Relaxed surfaces of ZnGa2Rh3 (P4/mmm)

Miller indices refer to the conventional cell with roughly a = 3.0 Å, c = 9.0 Å. A slab's termination, or an adsorbate's site, needn't be the most stable one. Unless it was free, the lattice is the bulk crystal's, which may come from another functional.

A (110) slab (10 Ga, 15 Rh and 5 Zn atoms), relaxed in r2SCAN:
30
Lattice="4.2335 0 0 0 8.9762 0 0 0 22.8069" pbc="T T F"
Zn 0 0 7.139
Ga 0 2.957 7.079
Ga 0 6.019 7.079
Rh 2.117 1.536 7.254
Rh 2.117 4.488 7.281
Rh 2.117 7.44 7.254
Zn 2.117 0 9.297
Rh 0 1.533 9.298
Ga 2.117 2.966 9.285
Rh 0 4.488 9.33
Ga 2.117 6.01 9.285
Rh 0 7.443 9.298
Zn 0 0 11.403
Rh 2.117 1.536 11.403
Ga 0 2.952 11.403
Rh 2.117 4.488 11.403
Ga 0 6.024 11.403
Rh 2.117 7.44 11.403
Zn 2.117 0 13.51
Rh 0 1.533 13.509
Ga 2.117 2.966 13.522
Rh 0 4.488 13.477
Ga 2.117 6.01 13.522
Rh 0 7.443 13.509
Rh 2.117 4.488 15.526
Rh 2.117 1.536 15.553
Rh 2.117 7.44 15.553
Zn 0 0 15.668
Ga 0 2.957 15.728
Ga 0 6.019 15.728

A (103) slab (10 Ga, 15 Rh and 5 Zn atoms), relaxed in r2SCAN:
30
Lattice="2.9935 0 0 0 12.6973 0 0 0 22.8599" pbc="T T F"
Ga 0 2.113 7.145
Zn 0 6.322 7.132
Ga 0 10.595 7.085
Rh 1.497 4.163 7.279
Rh 1.497 8.541 7.293
Rh 1.497 12.671 7.298
Ga 0 0.024 9.329
Rh 1.497 2.1 9.314
Zn 0 4.227 9.329
Rh 1.497 6.373 9.329
Ga 0 8.448 9.291
Rh 1.497 10.568 9.365
Zn 0 2.111 11.43
Ga 0 6.316 11.388
Rh 1.497 8.46 11.43
Rh 1.497 12.669 11.393
Rh 1.497 4.251 11.467
Ga 0 10.603 11.472
Rh 1.497 2.123 13.546
Ga 0 4.198 13.531
Rh 1.497 6.351 13.495
Rh 1.497 10.546 13.531
Zn 0 12.693 13.531
Ga 0 8.471 13.569
Rh 1.497 0.059 15.581
Rh 1.497 4.248 15.562
Rh 1.497 8.379 15.567
Ga 0 2.109 15.715
Zn 0 10.597 15.728
Ga 0 6.324 15.774

A (102) slab (20 Ga, 30 Rh and 10 Zn atoms), relaxed in r2SCAN:
60
Lattice="2.9935 0 0 0 21.5793 0 0 0 26.7919" pbc="T T F"
Zn 0 21.288 7.255
Rh 1.497 8.517 7.728
Rh 1.497 19.311 7.709
Ga 0 6.579 7.975
Ga 0 17.317 7.966
Rh 1.497 4.58 8.548
Rh 1.497 15.313 8.537
Ga 0 2.545 8.646
Ga 0 13.253 8.66
Rh 1.497 0.562 9.151
Rh 1.497 11.313 9.252
Zn 0 9.204 9.643
Zn 0 19.94 9.684
Rh 1.497 7.084 10.11
Rh 1.497 17.823 10.108
Ga 0 5.036 10.523
Ga 0 15.792 10.516
Rh 1.497 2.876 10.932
Rh 1.497 13.677 10.948
Ga 0 0.81 11.249
Ga 0 11.597 11.264
Rh 1.497 9.585 11.774
Rh 1.497 20.39 11.76
Zn 0 7.476 12.166
Zn 0 18.266 12.157
Rh 1.497 5.358 12.541
Rh 1.497 16.148 12.542
Ga 0 3.331 12.988
Ga 0 14.122 12.993
Rh 1.497 1.242 13.396
Rh 1.497 12.032 13.396
Ga 0 9.941 13.799
Ga 0 20.732 13.804
Rh 1.497 7.915 14.25
Rh 1.497 18.706 14.251
Zn 0 5.797 14.635
Zn 0 16.588 14.626
Rh 1.497 3.674 15.032
Rh 1.497 14.479 15.018
Ga 0 1.674 15.543
Ga 0 12.466 15.528
Rh 1.497 10.387 15.844
Rh 1.497 21.187 15.86
Ga 0 8.272 16.276
Ga 0 19.028 16.269
Rh 1.497 6.241 16.684
Rh 1.497 16.979 16.682
Zn 0 4.124 17.108
Zn 0 14.859 17.149
Rh 1.497 12.75 17.54
Rh 1.497 1.922 17.641
Ga 0 10.811 18.132
Ga 0 21.518 18.146
Rh 1.497 19.484 18.244
Rh 1.497 8.751 18.255
Ga 0 6.747 18.826
Ga 0 17.485 18.817
Rh 1.497 4.753 19.083
Rh 1.497 15.547 19.063
Zn 0 2.776 19.536

A (111) slab (20 Ga, 30 Rh and 10 Zn atoms), relaxed in r2SCAN:
60
Lattice="8.4669 0 0 2.1167 9.2224 0 0 0 24.6411" pbc="T T F"
Zn 8.472 0.052 7.32
Rh 2.043 1.604 7.659
Rh 6.43 1.587 7.657
Ga 4.239 2.87 7.794
Ga 8.463 2.995 7.801
Rh 2.135 4.4 8.339
Rh 6.33 4.383 8.35
Ga 4.226 5.89 8.455
Ga 8.475 5.883 8.461
Rh 6.352 7.218 8.945
Rh 2.116 7.268 8.892
Zn 4.258 8.717 9.112
Zn 8.444 8.712 9.123
Rh 4.234 0.978 9.541
Rh 8.468 1.003 9.656
Ga 2.125 2.41 9.946
Ga 6.343 2.403 9.947
Rh 4.231 3.886 10.314
Rh 8.47 3.892 10.323
Ga 2.114 5.395 10.632
Ga 6.353 5.388 10.637
Rh 4.225 6.779 10.936
Rh 8.475 6.777 10.949
Zn 2.116 8.246 11.288
Zn 6.351 8.259 11.275
Rh 2.117 0.502 11.627
Rh 6.351 0.499 11.635
Ga 4.233 1.879 11.931
Ga 8.467 1.9 11.985
Rh 2.117 3.397 12.321
Rh 6.35 3.397 12.321
Ga 4.233 4.893 12.656
Ga 8.467 4.915 12.711
Rh 2.117 6.291 13.014
Rh 6.35 6.294 13.006
Zn 4.234 7.769 13.353
Zn 8.466 7.756 13.366
Rh 0.008 0.014 13.705
Rh 4.226 0.016 13.692
Ga 2.119 1.399 14.009
Ga 6.347 1.405 14.004
Rh 4.231 2.901 14.318
Rh 8.47 2.907 14.327
Ga 2.108 4.383 14.695
Ga 6.358 4.39 14.694
Rh 4.232 5.79 14.986
Rh 8.466 5.815 15.1
Zn 2.092 7.299 15.529
Zn 6.373 7.303 15.518
Rh 4.235 8.747 15.749
Rh 8.465 8.798 15.696
Ga 4.225 0.91 16.18
Ga 8.475 0.903 16.186
Rh 2.098 2.393 16.302
Rh 6.371 2.41 16.291
Ga 4.237 3.799 16.84
Ga 8.461 3.923 16.847
Rh 2.19 5.189 16.982
Rh 6.271 5.206 16.984
Zn 4.228 6.741 17.321
